Relaxed structures: amorphous Si oxynitride with 82% N

A learned potential made each cell by melting and quenching, and DFT then relaxed it at 0 K.

A cell of the glass, with its volume free (N46O11Si40), relaxed in r2SCAN+rVV10:
97
Lattice="10.1568 0 0 0 10.1568 0 0 0 10.1568" pbc="T T T"
Si 2.796 6.236 0.049
N 2.051 0.495 0.075
Si 4.636 2.396 0.064
Si 0.245 0.194 0.207
N 8.69 5.841 0.268
O 0.591 8.817 0.74
Si 2.256 8.954 0.673
N 1.33 5.906 0.896
Si 7.166 8.693 1.019
Si 5.804 5.839 1.184
O 5.989 9.803 1.161
N 9.616 1.226 1.345
Si 0.314 2.789 1.265
N 4.062 6.027 1.251
O 6.538 7.278 1.443
Si 2.801 1.076 1.636
N 4.369 1.707 1.588
Si 8.507 5.113 1.766
N 9.81 4.076 2.076
N 2.979 9.55 2.131
N 6.839 4.735 2.193
Si 5.63 0.799 2.285
N 1.733 2.235 2.264
N 8.256 9.132 2.291
N 7.052 1.724 2.501
Si 8.487 0.69 2.628
Si 0.916 5.478 2.603
Si 3.614 6.461 2.887
N 9.433 6.192 3.002
Si 6.773 3.274 3.237
N 1.977 6.891 3.194
Si 8.783 7.859 3.337
O 4.275 5.148 3.546
N 4.619 7.656 3.586
Si 3.815 9.188 3.646
N 4.993 0.294 3.838
Si 1.828 2.664 3.946
N 1.69 4.415 3.868
N 7.476 6.979 3.982
N 8.695 0.79 4.349
N 5.398 3.074 4.331
N 8.11 3.708 4.272
Si 8.364 5.495 4.351
N 9.934 8.495 4.427
Si 5.931 7.16 4.599
Si 1.399 7.815 4.567
O 0.449 2.439 4.727
N 2.574 9.067 4.851
Si 4.779 1.614 5.01
N 2.96 1.682 5.038
Si 9.033 2.384 4.981
Si 4.764 4.557 4.958
Si 1.832 5.024 5.449
N 5.997 5.614 5.502
Si 9.337 9.734 5.491
O 5.979 8.346 5.673
N 1.232 6.62 5.78
Si 2.264 0.215 5.93
N 3.404 4.746 5.992
N 8.768 5.647 5.972
N 0.58 0.216 6.246
N 5.694 1.541 6.565
N 8.889 2.142 6.684
O 0.859 4.45 6.703
Si 7.24 5.417 6.738
Si 0.046 5.91 6.827
N 8.24 9.232 6.868
Si 6.742 8.297 7.086
Si 7.294 2.285 7.334
O 3.806 7.136 7.289
Si 0.15 1.397 7.425
Si 3.619 5.531 7.497
N 2.996 10.01 7.526
N 7.21 3.981 7.69
N 1.611 2.169 7.829
N 7.21 6.789 7.759
Si 5.625 0.545 8
O 4.869 4.697 7.98
Si 3.798 8.528 8.138
N 5.488 9.016 8.065
N 9.917 6.351 8.445
N 7.171 1.033 8.543
Si 8.307 9.901 8.497
Si 2.791 1.205 8.719
N 9.818 0.443 8.804
N 2.473 5.273 8.756
Si 1.88 3.57 8.854
Si 6.081 4.31 8.961
Si 8.35 6.911 9.081
O 4.525 0.963 9.171
N 3.145 2.766 9.58
N 7.998 8.579 9.631
N 3.021 7.954 9.671
N 0.461 3.631 9.825
O 6.167 5.714 9.783
Si 0.126 5.375 9.892
N 6.043 3.132 10.064

A cell of the glass, with its volume free (N50O11Si43), relaxed in r2SCAN+rVV10:
104
Lattice="10.5641 0 0 0 10.5641 0 0 0 10.5641" pbc="T T T"
N 1.997 3.128 0.014
N 6.468 7.489 0.12
Si 9.436 4.466 0.337
Si 1.356 1.508 0.425
N 10.359 0.653 0.531
Si 2.722 8.13 0.541
N 9.275 7.441 0.61
Si 7.182 10.076 0.912
N 5.737 0.268 1.242
O 10.176 3.186 1.165
Si 5.712 2.007 1.418
Si 2.799 3.332 1.43
N 3.406 9.327 1.396
N 6.329 4.746 1.467
Si 6.066 6.435 1.569
N 8.813 5.038 1.81
N 1.933 7.174 1.803
N 4.164 2.51 1.954
Si 9.893 0.142 2.078
O 2.758 4.752 2.104
Si 8.803 6.719 2.117
N 8.217 10.359 2.152
N 1.685 2.073 2.256
Si 4.581 9.939 2.304
N 7.06 2.461 2.523
Si 7.54 4.165 2.625
N 4.662 6.647 2.553
N 7.221 7.035 2.698
N 0.407 9.622 2.745
Si 0.039 2.798 2.753
Si 3 6.205 2.802
Si 0.816 7.951 2.832
O 10.024 7.088 3.098
N 9.639 1.469 3.215
Si 7.913 1.13 3.268
Si 3.274 1.809 3.265
N 5.498 9.046 3.459
N 4.358 0.578 3.644
Si 5.8 7.419 3.728
N 0.109 3.945 4.077
O 7.999 4.456 4.21
N 2.219 5.825 4.385
N 1.432 8.199 4.444
Si 0.822 9.765 4.418
N 7.221 0.288 4.615
N 2.727 2.811 4.563
Si 5.512 10.282 4.631
O 1.925 0.344 4.686
Si 1.728 4.211 4.688
Si 9.372 4.702 5.131
N 5.667 6.879 5.216
Si 1.133 6.895 5.455
N 10.163 9.908 5.543
Si 8.43 10.059 5.65
Si 2.205 1.608 5.686
N 9.927 6.335 5.781
N 7.871 8.544 6.339
N 5.13 9.83 6.256
N 1.506 4.327 6.395
N 0.769 1.772 6.549
O 3.449 1.272 6.609
N 8.714 0.873 6.668
N 9.256 3.811 6.685
Si 5.762 6.267 6.687
Si 10.315 0.446 6.884
Si 8.656 6.997 6.931
N 1.955 7.007 7.009
Si 0.284 3.313 7.092
N 4.338 5.326 7.084
Si 2.601 5.433 7.115
N 7.401 5.649 7.085
Si 6.393 9.02 7.145
Si 4.008 10.543 7.389
N 6.742 2.667 7.798
Si 7.904 4.122 7.811
Si 7.657 1.206 7.884
N 5.784 7.635 7.927
N 2.703 9.521 7.891
O 6.915 10.316 8.026
Si 2.528 7.882 8.398
N 10.539 10.359 8.471
O 4.111 3.055 8.579
Si 4.179 4.639 8.646
O 4.801 0.659 8.658
O 0.357 3.327 8.694
N 9.115 7.342 8.659
N 2.549 5.11 8.807
Si 5.395 2.152 8.862
Si 1.553 10.049 9.099
O 8.541 1.451 9.245
Si 5.31 7.088 9.459
Si 1.328 4.29 9.593
N 5.407 5.31 9.586
Si 9.434 0.197 9.742
N 8.147 4.336 9.672
N 3.677 7.535 9.712
N 1.295 8.194 9.739
Si 10.403 7.061 9.896
Si 8.097 7.912 10.021
N 2.284 0.531 10.085
N 0.191 5.404 10.227
N 8.126 9.63 10.153
N 5.971 2.62 10.409
Si 6.541 4.253 10.399

A cell of the glass, with its volume free (N50O11Si43), relaxed in r2SCAN+rVV10:
104
Lattice="10.5243 0 0 0 10.5243 0 0 0 10.5243" pbc="T T T"
Si 1.433 0.1 0.032
Si 3.414 6.058 0.107
N 6.674 6.8 0.112
Si 0.072 8.071 0.301
N 4.84 1.009 0.412
O 0.642 3.255 0.395
N 8.963 8.631 0.446
Si 6.517 0.439 0.512
N 3.866 7.717 0.602
N 0.725 6.518 0.735
N 6.543 9.17 0.736
O 2.22 1.272 0.903
N 1.193 9.2 0.935
N 8.644 3.856 1.112
Si 5.552 7.736 1.11
N 5.905 4.479 1.394
N 3.16 5.072 1.532
Si 2.684 8.569 1.612
Si 3.651 1.117 1.674
Si 8.042 9.415 1.723
Si 10.23 3.441 1.77
N 7.604 0.594 1.963
Si 1.627 5.821 1.984
Si 7.442 4.461 2.236
Si 4.452 4.263 2.413
N 3.349 9.993 2.453
N 0.524 4.699 2.664
N 2.194 7.315 2.68
N 4.022 2.488 2.794
O 7.913 5.929 2.779
N 5.722 7.382 2.762
N 9.899 2.155 2.94
O 8.222 8.558 3.078
Si 8.169 1.767 3.198
N 7.398 3.34 3.503
Si 7.331 7.267 3.507
N 1.865 1.275 4.024
Si 2.546 10.245 3.968
N 4.697 4.995 4.054
Si 5.126 6.739 4.233
Si 3.375 2.011 4.33
Si 0.338 5.028 4.314
Si 2.278 7.46 4.329
Si 0.379 2.068 4.403
N 1.577 9.031 4.615
O 3.974 0.404 4.83
O 9.466 5.73 4.819
N 7.825 1.432 4.866
N 1.584 6.045 4.878
N 3.845 7.495 4.995
O 9.484 9.915 5.034
N 0.681 3.6 5.088
N 6.645 7.216 5.093
Si 7.464 3.092 5.262
N 3.545 2.896 5.721
Si 4.556 4.295 5.678
Si 0.227 9.192 5.698
N 10.323 1.592 5.936
Si 8.913 0.661 5.952
N 6.173 3.94 6.227
Si 4.666 0.008 6.403
Si 9.53 6.17 6.42
N 10.19 7.747 6.423
N 8.61 3.565 6.523
Si 1.82 5.734 6.548
N 6.264 10.45 6.529
Si 10.428 3.278 6.647
Si 3.805 7.625 6.719
N 3.485 5.15 6.827
Si 6.847 7.388 6.931
N 3.679 9.265 6.907
N 0.276 5.151 7.139
N 7.971 6.1 7.164
N 0.94 9.733 7.238
O 5.262 7.107 7.288
N 2.215 7.236 7.277
Si 2.927 2.532 7.367
Si 7.413 4.483 7.386
N 8.598 0.312 7.561
N 3.629 0.987 7.576
Si 0.765 8.076 7.704
Si 2.493 10.122 7.735
N 1.294 2.769 7.915
Si 6.975 10.223 8.058
N 7.362 8.479 8.287
O 3.832 3.241 8.537
Si 3.558 4.839 8.533
O 5.419 10.022 8.945
Si 9.011 1.018 9.043
N 9.352 2.719 9.027
N 7.154 4.329 9.167
N 0.226 7.607 9.179
Si 4.22 0.411 9.384
Si 0.469 2.479 9.445
N 2.236 5.482 9.43
N 2.674 10.211 9.447
O 9.703 5.205 9.57
N 4.651 5.475 9.621
Si 0.601 5.96 9.617
N 7.471 0.617 9.658
N 0.104 0.791 9.798
Si 8.679 3.999 9.897
Si 7.528 8.15 9.967
Si 6.148 5.191 10.283

A cell of the glass, with its volume free (N50O11Si43), relaxed in r2SCAN+rVV10:
104
Lattice="10.4463 0 0 0 10.4463 0 0 0 10.4463" pbc="T T T"
Si 3.34 6.658 0.026
N 9.998 3.501 0.138
Si 5.763 4.973 0.218
O 6.037 9.354 0.206
Si 9.908 10.288 0.165
O 2.942 8.225 0.257
N 1.83 5.848 0.428
O 7.355 5.207 0.495
Si 2.026 1.052 0.732
Si 6.7 2.289 0.84
N 8.58 9.526 0.86
N 2.614 2.625 1
N 4.832 6.267 0.971
N 0.373 0.932 1.092
N 5.543 3.552 1.089
N 9.868 6.303 1.118
N 5.332 1.212 1.317
Si 9.94 2.387 1.543
Si 5.571 10.007 1.64
Si 4.283 2.555 1.653
Si 8.18 5.946 1.67
O 2.712 10.422 1.737
N 8.206 1.995 1.791
Si 2.945 8.824 1.771
Si 0.982 6.422 2.06
N 7.352 7.409 2.178
Si 5.536 7.288 2.304
N 4.574 8.752 2.259
Si 8.119 8.983 2.436
Si 2.063 3.383 2.499
N 1.721 7.938 2.581
N 1.722 5.054 2.797
N 6.815 10.05 2.799
N 0.409 2.82 2.941
N 8.457 4.828 2.936
Si 7.953 0.827 3.101
N 3.61 2.958 3.177
N 9.199 10.073 3.441
N 10.234 6.814 3.691
Si 7.672 3.578 3.927
O 5.464 7.002 3.905
N 6.125 3.901 4.085
Si 1.019 7.894 4.183
Si 9.094 5.716 4.27
N 7.819 1.865 4.408
Si 4.565 3.692 4.421
Si 2.186 5.296 4.39
Si 0.162 3.045 4.638
N 3.819 5.21 4.61
Si 9.894 0 4.982
N 9.119 4.025 5.134
O 7.93 6.492 5.068
N 2.008 6.847 5.121
N 0.875 9.383 5.061
N 1.502 3.928 5.229
Si 4.625 6.573 5.211
N 0.15 1.565 5.472
Si 7.336 1.217 5.946
N 4.036 2.848 5.856
N 5.833 0.325 6.025
N 4.248 8.055 6.125
N 8.573 10.438 6.182
Si 1.839 9.808 6.432
Si 4.534 1.344 6.497
Si 2.579 3.565 6.535
N 5.533 5.816 6.52
Si 7.091 6.463 6.473
Si 5.539 9.131 6.625
O 0.278 5.855 6.679
N 6.953 8.177 6.717
N 3.152 0.341 6.793
Si 8.46 3.791 6.815
Si 1.79 6.443 6.758
N 7.053 2.711 6.927
Si 0.362 1.719 7.216
N 2.888 5.145 7.251
Si 8.248 9.14 7.258
N 8.161 5.419 7.378
N 9.61 8.102 7.417
N 1.955 8.198 7.519
N 0.668 0.015 7.564
N 1.869 2.487 7.694
Si 9.552 6.367 7.686
N 9.585 2.882 7.779
Si 3.736 8.122 7.848
Si 4.528 5.457 7.889
N 4.68 1.822 8.206
O 4.823 9.29 8.153
Si 3.017 1.332 8.321
Si 0.451 8.919 8.255
Si 6.063 2.862 8.443
O 7.674 9.845 8.628
N 3.985 6.78 8.856
N 5.422 4.459 8.967
N 10.308 6.133 9.133
Si 9.032 2.532 9.379
O 9.48 0.97 9.486
O 2.507 0.614 9.668
N 7.289 2.504 9.663
N 8.002 7.444 9.698
N 0.166 8.854 9.912
Si 7.467 8.972 10.017
Si 9.59 7.386 10.131
Si 0.317 5.116 10.387
